Relaxed structures: Hf10Ga6N

In Hf10Ga6N, every Ga atom was replaced by Al or In. Each began in the structure of Hf10Ga6N, and the atoms and the lattice relaxed within its symmetry.

Hf10Al6N (P-31m), unstable to distortion according to a learned potential, relaxed in PBEsol (VASP):
{"group": "P-31m", "cell": {"a": 8.043, "c": 5.561}, "sites": [["Al", "6k", 0, 0.4003, 0.7463], ["Hf", "2c", "1/3", "2/3", 0], ["Hf", "2d", "1/3", "2/3", 0.5], ["Hf", "6k", 0, 0.2298, 0.2411], ["N", "1a", 0, 0, 0]]}

Hf10In6N (P-31m), relaxed in PBEsol (VASP):
{"group": "P-31m", "cell": {"a": 8.33, "c": 5.658}, "sites": [["Hf", "2c", "1/3", "2/3", 0], ["Hf", "2d", "1/3", "2/3", 0.5], ["Hf", "6k", 0, 0.2236, 0.2397], ["In", "6k", 0, 0.3989, 0.7462], ["N", "1a", 0, 0, 0]]}

Hf10Al6N (P-31m), held on the lattice of Hf10Ga6N, relaxed in r2SCAN (VASP):
{"group": "P-31m", "cell": {"a": 7.924, "c": 5.655}, "sites": [["Al", "6k", 0, 0.4014, 0.7458], ["Hf", "2c", "1/3", "2/3", 0], ["Hf", "2d", "1/3", "2/3", 0.5], ["Hf", "6k", 0, 0.2321, 0.2397], ["N", "1a", 0, 0, 0]]}

Hf10Al6N (P-31m), held on the lattice of Hf10Ga6N, relaxed in PBEsol (VASP):
{"group": "P-31m", "cell": {"a": 7.897, "c": 5.585}, "sites": [["Al", "6k", 0, 0.4012, 0.7462], ["Hf", "2c", "1/3", "2/3", 0], ["Hf", "2d", "1/3", "2/3", 0.5], ["Hf", "6k", 0, 0.2307, 0.2411], ["N", "1a", 0, 0, 0]]}
